Relaxed structures from a DFT study of interstitial H at the P core of the 90° Shockley partial in InP (F-43m)

They can include metastable forms and reference structures, such as a clean host or a free molecule. Learned potentials proposed many of the starting structures, and made any amorphous part.

The defect in the dipole's cell (HIn288P288, charge -1), relaxed in r2SCAN:
577
Lattice="20.4103 -20.5032 0.021 22.9027 20.5032 -0.0398 0 0 16.707" pbc="T T T"
P 21.217 -17.527 0.019
In 23.612 -16.667 0.017
P 16.279 -14.098 0.022
In 18.696 -13.244 0.017
P 11.417 -10.678 0.029
P 18.671 -10.681 0.008
In 30.651 -6.5 0.006
In 8.95 -6.372 0.021
P 37.65 -3.872 0.048
P 8.852 -3.817 0.02
In 3.963 -2.983 0.015
P 39.678 -0.44 -0.016
In 1.115 0.421 0.016
In 8.188 0.402 0.038
P 36.87 2.939 0.014
In 39.28 3.839 -0.003
In 17.379 3.903 -0.014
P 31.893 6.33 0.028
P 17.442 6.446 -0.006
P 24.602 6.417 -0.016
In 34.314 7.236 0.008
In 19.831 7.29 -0.015
In 27.025 7.258 -0.009
P 19.838 9.84 -0.005
P 27.055 9.821 -0.009
In 15.038 10.639 0.018
In 22.234 10.697 -0.014
In 29.475 10.676 0.007
P 29.441 13.24 -0.011
P 22.179 13.252 -0.013
In 17.364 14.083 0.011
In 24.584 14.104 -0.018
P 24.454 16.659 -0.027
In 19.609 17.517 -0.009
P 3.54 -0.445 0.075
In 37.226 0.365 0.091
In 31.892 3.738 0.086
P 14.993 13.185 0.066
In 33.089 -3.216 0.176
In 14.543 0.593 0.191
P 33.034 -0.673 0.315
In 12.056 0.594 1.461
P 12.752 -3.723 1.929
In 12.67 -6.302 2.033
P 29.973 -0.49 2.044
P 22.941 -0.429 2.047
In 25.385 0.439 1.98
P 11.427 3.037 2.011
P 25.715 2.987 2.048
In 6.757 3.892 2.034
In 13.789 3.941 2.041
In 9.068 7.278 2.025
P 17.624 -17.514 2.113
In 20.029 -16.656 2.11
P 19.913 -14.099 2.101
P 27.085 -14.065 2.065
In 15.03 -13.272 2.112
In 22.317 -13.247 2.095
P 15.036 -10.689 2.1
P 22.28 -10.69 2.088
P 29.451 -10.684 2.067
In 31.864 -9.896 2.076
In 10.216 -9.771 2.12
In 17.461 -9.827 2.098
In 24.679 -9.829 2.085
P 31.85 -7.361 2.073
P 17.513 -7.259 2.099
P 24.707 -7.274 2.08
P 10.23 -7.183 2.107
In 19.939 -6.406 2.088
In 27.107 -6.432 2.074
P 27.206 -3.876 2.063
P 5.223 -3.82 2.114
P 20.094 -3.846 2.09
In 22.519 -2.97 2.069
In 29.599 -3.031 2.068
In 7.646 -2.918 2.146
In 15.277 -2.931 2.055
In 36.519 -2.906 2.142
P 35.906 -0.453 2.093
P 15.905 -0.444 2.111
In 4.788 0.427 2.14
In 18.275 0.426 2.096
In 40.861 0.433 2.064
P 4.394 2.973 2.079
P 18.509 2.983 2.073
In 35.586 3.698 2.119
In 28.176 3.811 2.056
In 20.9 3.857 2.071
P 35.513 6.307 2.087
P 21.005 6.414 2.074
P 28.248 6.382 2.071
P 13.843 6.474 2.072
In 30.688 7.219 2.119
In 16.245 7.27 2.082
In 23.406 7.281 2.073
P 16.243 9.814 2.1
P 23.436 9.84 2.076
P 30.709 9.806 2.092
In 18.631 10.678 2.083
In 25.847 10.697 2.077
P 18.576 13.228 2.086
P 25.81 13.258 2.074
In 20.964 14.095 2.077
In 28.227 14.123 2.08
P 20.833 16.646 2.067
In 23.22 17.509 2.06
P 22.86 20.056 2.06
In 34.22 -6.477 2.19
P 33.069 2.851 2.222
P 34.191 -3.936 2.317
P 7.242 -0.38 2.256
In 32.395 0.373 2.563
P 12.32 -0.422 3.852
In 37.27 0.402 4.019
P 30.643 -4.073 4.128
In 11.643 -2.887 4.088
P 26.41 -0.443 4.134
In 28.79 0.428 4.058
P 14.925 2.97 4.113
P 7.878 3.102 4.144
In 10.268 3.936 4.111
In 24.507 3.856 4.138
P 10.26 6.478 4.114
P 21.229 -17.521 4.197
In 23.628 -16.665 4.192
P 16.29 -14.095 4.194
P 23.509 -14.109 4.183
In 25.903 -13.255 4.171
In 18.705 -13.243 4.188
P 11.419 -10.685 4.201
P 18.678 -10.683 4.182
P 25.854 -10.703 4.169
In 28.251 -9.876 4.159
In 13.832 -9.772 4.178
In 21.09 -9.831 4.177
P 21.134 -7.273 4.172
P 28.247 -7.335 4.16
P 13.857 -7.186 4.154
In 30.659 -6.593 4.163
In 16.307 -6.368 4.182
In 23.538 -6.405 4.166
In 9.029 -6.241 4.197
P 37.703 -3.882 4.189
P 16.427 -3.804 4.187
P 23.675 -3.849 4.159
P 9.066 -3.635 4.204
In 3.938 -2.993 4.193
In 18.893 -2.966 4.17
In 26.081 -2.991 4.15
P 3.547 -0.449 4.185
P 19.354 -0.435 4.225
P 39.716 -0.433 4.16
In 1.142 0.43 4.17
In 14.716 0.398 4.188
In 21.781 0.438 4.161
P 29.359 2.942 4.174
P 22.088 2.989 4.152
P 36.896 2.959 4.193
In 17.312 3.833 4.152
In 39.303 3.847 4.161
P 31.887 6.327 4.23
P 17.409 6.391 4.167
P 24.617 6.419 4.153
In 34.315 7.228 4.172
In 12.657 7.289 4.16
In 19.802 7.257 4.161
In 27.038 7.279 4.152
P 12.644 9.827 4.162
P 19.824 9.812 4.166
P 27.08 9.848 4.159
In 15.047 10.637 4.189
In 22.22 10.681 4.164
In 29.504 10.725 4.169
P 15.02 13.176 4.227
P 22.171 13.236 4.164
P 29.509 13.308 4.16
In 17.389 14.077 4.177
In 24.573 14.093 4.161
P 24.438 16.647 4.153
In 19.65 17.524 4.162
In 31.871 3.737 4.301
In 32.939 -3.126 4.403
In 8.363 0.584 4.385
P 32.282 -0.642 5.066
In 10.847 0.585 5.652
P 30.205 -0.635 5.917
P 27.201 -3.895 6.242
P 20.095 -3.85 6.249
In 29.601 -3.126 6.205
In 22.516 -2.977 6.248
P 36.214 -0.475 6.167
In 40.901 0.444 6.228
In 25.322 0.465 6.237
P 11.435 3.034 6.174
P 18.485 2.977 6.245
P 25.687 3.007 6.24
In 20.89 3.843 6.237
In 13.824 3.855 6.217
In 28.13 3.863 6.224
P 13.838 6.411 6.229
P 20.999 6.404 6.247
In 9.069 7.275 6.215
In 23.404 7.268 6.24
P 23.432 9.828 6.25
In 25.844 10.681 6.248
P 25.801 13.24 6.246
In 28.216 14.101 6.243
In 23.233 17.518 6.249
P 22.912 20.071 6.243
P 17.621 -17.511 6.296
In 20.031 -16.656 6.289
P 19.911 -14.098 6.28
P 27.085 -14.068 6.273
In 15.074 -13.225 6.278
In 22.318 -13.249 6.273
P 15.052 -10.657 6.263
P 22.28 -10.69 6.267
P 29.453 -10.682 6.251
In 31.857 -9.874 6.274
In 10.217 -9.77 6.285
In 17.477 -9.816 6.268
In 24.679 -9.829 6.254
P 17.525 -7.256 6.257
P 24.708 -7.274 6.254
P 31.85 -7.335 6.276
P 10.229 -7.183 6.283
In 34.241 -6.51 6.337
In 19.947 -6.405 6.258
In 27.112 -6.448 6.251
In 12.668 -6.302 6.266
P 5.203 -3.849 6.271
P 12.739 -3.718 6.27
In 36.529 -3.024 6.269
In 7.613 -2.925 6.27
In 15.244 -2.914 6.297
P 6.997 -0.437 6.319
P 22.925 -0.437 6.254
In 4.629 0.421 6.309
In 18.116 0.432 6.299
P 4.384 2.98 6.267
In 35.667 3.837 6.285
In 6.758 3.884 6.26
P 28.232 6.421 6.251
P 35.561 6.401 6.266
In 16.23 7.252 6.255
In 30.67 7.256 6.288
P 16.24 9.801 6.273
P 30.702 9.833 6.265
In 18.632 10.66 6.255
P 18.588 13.209 6.256
In 20.972 14.092 6.255
P 20.848 16.646 6.25
P 34.202 -3.967 6.421
P 15.657 -0.378 6.412
P 33.241 2.925 6.403
In 33.904 0.445 6.752
P 10.575 -0.439 8.028
In 29.109 0.44 8.13
P 26.622 -0.43 8.231
In 37.375 0.394 8.232
In 25.898 -13.203 8.346
P 25.874 -10.653 8.345
In 28.279 -9.822 8.336
P 28.304 -7.268 8.34
P 13.89 -7.232 8.331
In 23.544 -6.4 8.343
P 30.789 -3.872 8.331
P 16.478 -3.844 8.343
P 23.69 -3.838 8.334
In 18.921 -2.986 8.345
In 26.098 -2.961 8.316
In 11.268 -2.907 8.262
P 19.353 -0.452 8.339
P 39.77 -0.451 8.329
In 21.752 0.446 8.323
P 7.935 2.978 8.326
P 22.069 2.994 8.333
P 29.393 2.979 8.284
P 15.005 3.103 8.328
In 10.295 3.889 8.273
In 17.378 3.902 8.337
In 24.487 3.869 8.326
In 39.301 3.852 8.349
P 10.257 6.437 8.295
P 17.443 6.445 8.342
P 24.598 6.424 8.338
In 12.658 7.245 8.315
In 19.832 7.288 8.338
In 27.02 7.268 8.344
P 12.65 9.786 8.323
P 19.839 9.838 8.348
P 27.051 9.828 8.345
In 22.237 10.692 8.341
P 22.184 13.247 8.345
P 29.439 13.244 8.341
In 17.393 14.035 8.345
In 24.588 14.1 8.34
P 24.463 16.655 8.336
In 19.643 17.495 8.339
P 21.229 -17.521 8.38
In 23.622 -16.658 8.374
P 16.283 -14.09 8.374
P 23.516 -14.098 8.362
In 18.702 -13.239 8.369
P 11.416 -10.67 8.38
P 18.674 -10.677 8.361
In 13.841 -9.802 8.358
In 21.089 -9.824 8.355
P 21.134 -7.263 8.351
In 8.949 -6.369 8.373
In 16.33 -6.397 8.35
In 30.707 -6.436 8.354
P 37.694 -3.923 8.356
P 8.851 -3.814 8.374
In 3.97 -2.985 8.374
P 3.562 -0.445 8.443
In 1.147 0.429 8.398
In 8.187 0.402 8.393
P 36.89 2.934 8.369
In 31.878 3.775 8.424
P 31.885 6.357 8.376
In 34.31 7.248 8.351
In 15.043 10.628 8.363
In 29.472 10.682 8.355
P 15.007 13.175 8.409
In 14.543 0.592 8.545
In 33.197 -3.09 8.583
P 33.945 -0.621 9.207
In 12.056 0.592 9.814
P 35.985 -0.621 10.143
P 12.751 -3.721 10.283
P 30.001 -0.499 10.29
In 25.382 0.446 10.322
P 27.084 -14.064 10.419
In 22.32 -13.243 10.448
P 22.284 -10.686 10.44
P 29.448 -10.687 10.421
In 31.859 -9.909 10.426
In 24.683 -9.824 10.436
P 31.843 -7.373 10.425
P 24.716 -7.269 10.429
In 19.939 -6.406 10.44
In 27.117 -6.425 10.422
In 12.67 -6.299 10.386
P 27.218 -3.867 10.404
P 20.093 -3.845 10.442
In 22.517 -2.967 10.418
In 29.616 -3.044 10.406
In 15.276 -2.929 10.41
P 22.94 -0.427 10.398
In 40.862 0.446 10.436
P 4.396 2.973 10.437
P 11.428 3.035 10.364
P 18.507 2.985 10.427
P 25.709 2.993 10.399
In 35.547 3.711 10.439
In 28.167 3.821 10.402
In 6.758 3.892 10.389
In 13.789 3.938 10.393
In 20.899 3.86 10.428
P 35.507 6.313 10.43
P 21.003 6.418 10.432
P 28.244 6.39 10.422
P 13.843 6.471 10.424
In 9.066 7.275 10.377
In 16.248 7.261 10.432
In 23.405 7.282 10.431
P 16.247 9.805 10.447
P 23.435 9.84 10.435
P 30.705 9.821 10.443
In 18.634 10.669 10.44
In 25.847 10.696 10.435
P 18.58 13.22 10.448
P 25.811 13.257 10.434
In 20.968 14.087 10.435
In 28.228 14.121 10.437
P 20.837 16.641 10.432
In 23.225 17.508 10.421
P 22.856 20.056 10.426
P 17.631 -17.508 10.469
In 20.04 -16.65 10.467
P 19.914 -14.095 10.455
In 15.029 -13.271 10.462
P 15.034 -10.689 10.452
In 10.215 -9.764 10.472
In 17.461 -9.827 10.451
P 17.513 -7.259 10.452
P 10.23 -7.178 10.46
In 34.226 -6.554 10.544
P 5.225 -3.822 10.475
In 36.516 -3.132 10.458
In 7.647 -2.919 10.503
P 15.904 -0.443 10.467
In 4.796 0.428 10.508
In 18.273 0.428 10.455
In 30.678 7.241 10.467
P 7.248 -0.38 10.616
P 33.028 2.882 10.563
P 34.17 -4.02 10.701
In 32.311 0.411 10.881
P 12.32 -0.422 12.206
In 11.644 -2.887 12.444
P 39.576 -0.44 12.447
In 28.821 0.421 12.35
In 37.101 0.419 12.419
In 23.628 -16.666 12.548
P 16.275 -14.107 12.545
P 23.505 -14.111 12.537
In 18.695 -13.252 12.541
In 25.899 -13.258 12.525
P 18.673 -10.69 12.534
P 25.849 -10.706 12.522
In 28.246 -9.882 12.513
In 13.833 -9.77 12.531
In 21.086 -9.835 12.528
P 21.133 -7.276 12.522
P 28.239 -7.341 12.511
P 13.859 -7.185 12.507
In 30.653 -6.61 12.518
In 16.308 -6.367 12.536
In 23.537 -6.406 12.514
P 30.626 -4.089 12.476
P 16.429 -3.803 12.541
P 23.677 -3.85 12.504
In 18.895 -2.965 12.524
In 26.082 -2.99 12.491
P 3.536 -0.451 12.545
P 26.434 -0.442 12.461
In 1.127 0.427 12.54
In 14.716 0.399 12.543
In 21.788 0.438 12.517
P 29.358 2.942 12.51
P 14.925 2.971 12.468
P 22.089 2.989 12.508
P 36.849 2.967 12.515
P 7.878 3.099 12.498
In 17.313 3.834 12.508
In 39.288 3.833 12.505
In 10.269 3.932 12.464
In 24.509 3.855 12.495
P 17.408 6.393 12.523
P 24.619 6.418 12.51
P 10.258 6.473 12.466
In 34.313 7.234 12.523
In 12.655 7.281 12.512
In 19.801 7.26 12.52
In 27.04 7.275 12.511
P 12.641 9.817 12.512
P 19.821 9.817 12.53
P 27.081 9.844 12.516
In 15.052 10.603 12.545
In 22.219 10.681 12.524
In 29.504 10.725 12.528
P 22.167 13.238 12.527
P 29.51 13.307 12.518
In 17.386 14.057 12.543
In 24.571 14.093 12.52
P 24.434 16.647 12.516
In 19.629 17.521 12.508
P 21.229 -17.523 12.555
P 11.42 -10.681 12.552
In 9.03 -6.242 12.553
P 37.687 -3.891 12.574
P 9.068 -3.636 12.56
In 3.936 -2.994 12.551
P 19.358 -0.433 12.58
In 31.851 3.783 12.64
P 31.878 6.36 12.577
P 15.027 13.137 12.585
In 8.367 0.583 12.743
In 32.919 -3.146 12.76
P 32.215 -0.655 13.294
In 10.85 0.585 14.008
P 30.175 -0.645 14.239
P 11.436 3.034 14.529
P 17.596 -17.518 14.64
In 20.013 -16.668 14.638
P 19.898 -14.108 14.633
P 27.081 -14.074 14.626
In 22.306 -13.257 14.625
In 15.075 -13.225 14.636
P 15.052 -10.657 14.616
P 22.271 -10.698 14.62
P 29.444 -10.694 14.603
In 31.85 -9.891 14.625
In 10.219 -9.774 14.641
In 17.477 -9.817 14.621
In 24.669 -9.836 14.607
P 31.831 -7.356 14.633
P 17.526 -7.257 14.609
P 24.695 -7.282 14.605
P 10.231 -7.186 14.637
In 27.098 -6.456 14.6
In 19.949 -6.406 14.61
In 12.67 -6.303 14.62
P 5.203 -3.851 14.626
P 20.1 -3.851 14.601
P 27.178 -3.901 14.588
P 12.741 -3.719 14.624
In 29.58 -3.144 14.554
In 22.523 -2.979 14.598
In 7.613 -2.926 14.625
P 36.161 -0.472 14.587
P 22.945 -0.44 14.602
In 40.779 0.427 14.569
In 25.351 0.456 14.58
P 4.384 2.977 14.621
P 18.486 2.978 14.6
P 25.694 3 14.593
In 20.892 3.842 14.592
In 28.139 3.843 14.58
In 35.647 3.845 14.646
In 6.757 3.88 14.614
In 13.825 3.856 14.572
P 13.837 6.412 14.584
P 21 6.404 14.603
P 28.238 6.406 14.607
P 35.56 6.407 14.615
In 16.231 7.25 14.614
In 9.066 7.265 14.567
In 23.405 7.266 14.597
P 16.239 9.798 14.639
P 23.433 9.826 14.606
P 30.704 9.829 14.624
In 18.625 10.672 14.618
In 25.845 10.678 14.604
P 18.573 13.225 14.635
P 25.802 13.238 14.602
In 20.958 14.103 14.612
In 28.217 14.099 14.599
P 20.82 16.66 14.606
In 23.21 17.525 14.6
P 22.827 20.073 14.578
In 34.229 -6.553 14.681
In 36.486 -3.026 14.653
In 15.246 -2.914 14.652
P 6.996 -0.439 14.673
In 4.628 0.419 14.662
In 18.119 0.432 14.654
P 33.221 2.96 14.714
In 30.672 7.253 14.656
P 34.18 -4.02 14.753
P 15.659 -0.377 14.767
In 33.826 0.472 14.905
P 10.576 -0.44 16.383
H 31.706 -0.659 16.512
In 29.107 0.417 16.546
In 11.269 -2.908 16.616
P 26.621 -0.444 16.594
P 29.401 2.96 16.645
In 10.295 3.89 16.627
P 10.256 6.437 16.649
P 23.504 -14.109 16.714
In 25.887 -13.218 16.699
P 25.854 -10.673 16.698
In 28.258 -9.854 16.69
In 13.841 -9.806 16.712
In 21.085 -9.828 16.709
P 21.13 -7.267 16.705
P 28.256 -7.309 16.693
P 13.891 -7.234 16.684
In 16.331 -6.399 16.703
In 23.539 -6.405 16.698
P 30.687 -3.962 16.689
P 16.482 -3.845 16.696
P 23.685 -3.844 16.689
In 18.926 -2.987 16.697
In 26.094 -2.974 16.678
P 19.362 -0.453 16.69
In 21.765 0.441 16.671
P 7.936 2.977 16.679
P 22.074 2.989 16.685
P 15.005 3.105 16.683
In 24.494 3.861 16.681
In 12.657 7.248 16.671
P 12.648 9.788 16.68
